Relaxed structures: I4/mmm In(110) on P63/mmc CrSb(10-11)

10 cells of In(110) on 4 of CrSb(10-11), with [1-10] along [01-1-1]; the film is strained by +2.3% and −3.1% in the plane and +0.9% along its normal. The learned potential PET-MAD placed the film on the substrate, for up to three pairs of terminations. DFT then relaxed up to 6 Å on each side of the interface, with the rest of the substrate held and the rest of the film rigid, and the same atoms of each slab alone.

The interface (Cr32In50Sb32), relaxed in r2SCAN+rVV10:
114
Lattice="-6.2414 6.5761 0 -10.4024 -6.5761 0 0 0 35.84" pbc="T T F"
Sb -14.563 1.145 7.116
Sb -10.402 1.145 7.116
Sb -6.241 1.145 7.116
Sb -2.08 1.145 7.116
Cr -10.402 -3.623 7.367
Cr -6.241 -3.623 7.367
Cr -8.322 2.953 7.367
Cr -4.161 2.953 7.367
Sb -12.483 -1.814 7.619
Sb -8.322 -1.814 7.619
Sb -4.161 -1.814 7.619
Sb -6.241 4.762 7.619
Cr -10.402 -5.924 8.875
Cr -12.483 0.652 8.875
Cr -8.322 0.652 8.875
Cr -4.161 0.652 8.875
Sb -10.402 -3.457 10.131
Sb -6.241 -3.457 10.131
Sb -8.322 3.119 10.131
Sb -4.161 3.119 10.131
Cr -12.483 -1.648 10.382
Cr -8.322 -1.648 10.382
Cr -4.161 -1.648 10.382
Cr -6.241 4.928 10.382
Sb -14.563 0.16 10.633
Sb -10.402 0.16 10.633
Sb -6.241 0.16 10.633
Sb -2.08 0.16 10.633
Cr -12.483 -3.949 11.889
Cr -8.322 -3.949 11.889
Cr -10.402 2.627 11.889
Cr -6.241 2.627 11.889
Sb -12.473 -1.515 13.165
Sb -8.314 -1.513 13.153
Sb -4.158 -1.513 13.166
Sb -6.234 5.062 13.17
Cr -14.561 0.305 13.427
Cr -10.394 0.307 13.394
Cr -6.243 0.313 13.386
Cr -2.077 0.306 13.429
Sb -12.484 2.11 13.647
Sb -8.323 2.133 13.628
Sb -4.161 2.122 13.635
Sb -10.401 -4.464 13.659
Cr -14.551 -2.023 14.938
Cr -10.378 -2.022 14.917
Cr -6.255 -2.024 14.923
Cr -8.318 4.562 14.94
Sb -10.379 0.456 16.121
Sb -6.239 0.459 16.104
Sb -14.567 0.428 16.208
Sb -2.068 0.435 16.21
Cr -4.146 2.24 16.443
Cr -10.376 -4.356 16.498
Cr -12.488 2.242 16.457
Cr -8.326 2.252 16.45
Sb -12.45 -2.532 16.701
Sb -4.168 -2.473 16.72
Sb -6.237 4.064 16.747
Sb -8.322 -2.514 16.764
Cr -12.422 -0.08 17.852
Cr -8.301 -0.024 17.908
Cr -4.229 -0.005 17.936
Cr -6.266 6.454 18.016
In -6.412 1.942 19.091
In -9.713 2.172 19.163
In -3.121 2.353 19.24
In -6.273 -1.437 19.301
In -14.43 -1.311 19.428
In -2.267 -1.345 19.447
In -12.893 2.245 19.381
In -10.176 -4.271 19.48
In -10.382 -1.218 19.474
In -4.392 0.113 21.265
In -6.271 5.961 21.296
In -7.989 0.199 21.403
In -5.306 3.1 21.73
In -12.504 -1.86 21.791
In -11.031 0.979 21.773
In -14.222 1.06 21.753
In -8.54 3.329 21.811
In -1.841 1.624 21.939
In -9.206 -2.611 21.964
In -5.721 -2.51 22.094
In -10.702 -3.942 24.382
In -7.374 -3.942 24.382
In -13.823 -0.654 24.382
In -10.494 -0.654 24.382
In -7.165 -0.654 24.382
In -3.837 -0.654 24.382
In -10.286 2.634 24.382
In -6.957 2.634 24.382
In -3.629 2.634 24.382
In -6.749 5.922 24.382
In -9.142 -5.594 26.712
In -12.263 -2.306 26.712
In -8.934 -2.306 26.712
In -5.605 -2.306 26.712
In -12.055 0.982 26.712
In -8.726 0.982 26.712
In -5.397 0.982 26.712
In -2.068 0.983 26.712
In -8.518 4.271 26.712
In -5.189 4.271 26.712
In -10.701 -3.946 29.072
In -7.373 -3.946 29.072
In -13.822 -0.658 29.072
In -10.494 -0.658 29.072
In -7.165 -0.658 29.072
In -3.836 -0.658 29.072
In -10.285 2.63 29.072
In -6.957 2.63 29.072
In -3.628 2.63 29.072
In -6.749 5.918 29.072

The strained slab of I4/mmm In(110) alone (In50), relaxed in r2SCAN+rVV10:
50
Lattice="-6.2414 6.5761 0 -10.4024 -6.5761 0 0 0 22.4" pbc="T T F"
In -10.769 -3.843 6.42
In -7.44 -3.843 6.42
In -13.89 -0.555 6.42
In -10.561 -0.555 6.42
In -7.232 -0.555 6.42
In -3.903 -0.555 6.42
In -10.353 2.733 6.42
In -7.024 2.733 6.42
In -3.695 2.733 6.42
In -6.816 6.021 6.42
In -9.209 -5.488 8.771
In -12.329 -2.2 8.771
In -9.001 -2.2 8.771
In -5.672 -2.2 8.771
In -12.121 1.088 8.771
In -8.793 1.088 8.771
In -5.464 1.088 8.771
In -2.135 1.088 8.771
In -8.585 4.376 8.771
In -5.256 4.376 8.771
In -10.767 -3.843 11.2
In -7.438 -3.843 11.2
In -13.888 -0.555 11.2
In -10.559 -0.555 11.2
In -7.23 -0.555 11.2
In -3.902 -0.555 11.2
In -10.351 2.733 11.2
In -7.022 2.733 11.2
In -3.694 2.733 11.2
In -6.814 6.021 11.2
In -9.207 -5.495 13.531
In -12.328 -2.207 13.531
In -8.999 -2.207 13.531
In -5.67 -2.207 13.531
In -12.12 1.081 13.531
In -8.791 1.081 13.531
In -5.462 1.081 13.531
In -2.133 1.081 13.531
In -8.583 4.369 13.531
In -5.254 4.369 13.531
In -10.766 -3.847 15.891
In -7.438 -3.847 15.891
In -13.887 -0.559 15.891
In -10.558 -0.559 15.891
In -7.23 -0.559 15.891
In -3.901 -0.559 15.891
In -10.35 2.729 15.891
In -7.022 2.729 15.891
In -3.693 2.729 15.891
In -6.814 6.017 15.891

The interface (Cr32In50Sb32), relaxed in r2SCAN+rVV10:
114
Lattice="-6.2414 6.5761 0 -10.4024 -6.5761 0 0 0 35.84" pbc="T T F"
Cr -14.563 -1.322 6.71
Cr -10.402 -1.322 6.71
Cr -6.241 -1.322 6.71
Cr -8.322 5.254 6.71
Sb -14.563 1.145 7.966
Sb -10.402 1.145 7.966
Sb -6.241 1.145 7.966
Sb -2.08 1.145 7.966
Cr -10.402 -3.623 8.217
Cr -6.241 -3.623 8.217
Cr -8.322 2.953 8.217
Cr -4.161 2.953 8.217
Sb -12.483 -1.814 8.468
Sb -8.322 -1.814 8.468
Sb -4.161 -1.814 8.468
Sb -6.241 4.762 8.468
Cr -10.402 -5.924 9.724
Cr -12.483 0.652 9.724
Cr -8.322 0.652 9.724
Cr -4.161 0.652 9.724
Sb -10.402 -3.457 10.98
Sb -6.241 -3.457 10.98
Sb -8.322 3.119 10.98
Sb -4.161 3.119 10.98
Cr -12.483 -1.648 11.231
Cr -8.322 -1.648 11.231
Cr -4.161 -1.648 11.231
Cr -6.241 4.928 11.231
Sb -14.563 0.16 11.482
Sb -10.402 0.16 11.482
Sb -6.241 0.16 11.482
Sb -2.08 0.16 11.482
Cr -12.487 -3.953 12.748
Cr -10.403 2.623 12.749
Cr -8.316 -3.957 12.755
Cr -6.234 2.618 12.754
Sb -12.475 -1.494 14.004
Sb -8.311 -1.506 14.018
Sb -4.163 -1.498 14.011
Sb -6.231 5.072 14.015
Cr -14.56 0.313 14.232
Cr -10.39 0.302 14.238
Cr -2.076 0.296 14.244
Cr -6.245 0.313 14.255
Sb -10.408 -4.459 14.495
Sb -12.474 2.116 14.511
Sb -8.322 2.127 14.505
Sb -4.157 2.106 14.521
Cr -14.533 -2.005 15.772
Cr -10.4 -1.999 15.769
Cr -6.228 -1.996 15.791
Cr -8.335 4.59 15.775
Sb -14.53 0.496 16.962
Sb -10.363 0.51 16.983
Sb -6.216 0.471 17.043
Sb -2.102 0.496 17.011
Cr -10.382 -4.369 17.266
Cr -12.471 2.236 17.28
Cr -8.295 2.226 17.298
Cr -4.17 2.24 17.325
Sb -12.467 -2.554 17.53
Sb -8.33 -2.54 17.516
Sb -4.145 -2.519 17.547
Sb -6.228 4.111 17.453
In -12.511 -0.167 19.275
In -6.139 6.43 19.294
In -9.319 -0.626 19.727
In -3.055 -0.711 19.814
In -6.056 2.453 19.931
In -10.063 -3.717 20.026
In -6.386 -3.733 20.038
In -6.194 -0.661 19.961
In -3.008 2.487 20.047
In -9.162 2.537 20.065
In -14.477 0.934 21.862
In -4.457 4.545 21.851
In -11.722 -2.273 22.089
In -11.147 0.815 22.088
In -7.53 4.339 22.079
In -1.161 0.935 22.165
In -8.209 -2.458 22.251
In -4.62 -2.447 22.269
In -7.83 0.803 22.317
In -4.505 0.853 22.329
In -9.798 -4.074 24.57
In -6.47 -4.074 24.57
In -12.919 -0.785 24.57
In -9.59 -0.785 24.57
In -6.261 -0.785 24.57
In -2.933 -0.785 24.57
In -9.382 2.503 24.57
In -6.054 2.503 24.57
In -2.725 2.503 24.57
In -5.845 5.791 24.57
In -11.359 -2.437 26.901
In -8.03 -2.437 26.901
In -4.701 -2.437 26.901
In -14.479 0.851 26.901
In -11.151 0.851 26.901
In -7.822 0.851 26.901
In -4.493 0.851 26.901
In -1.165 0.851 26.901
In -7.614 4.139 26.901
In -4.285 4.139 26.901
In -9.798 -4.077 29.261
In -6.469 -4.077 29.261
In -12.918 -0.789 29.261
In -9.589 -0.789 29.261
In -6.261 -0.789 29.261
In -2.932 -0.789 29.261
In -9.382 2.499 29.261
In -6.053 2.499 29.261
In -2.724 2.499 29.261
In -5.845 5.787 29.261
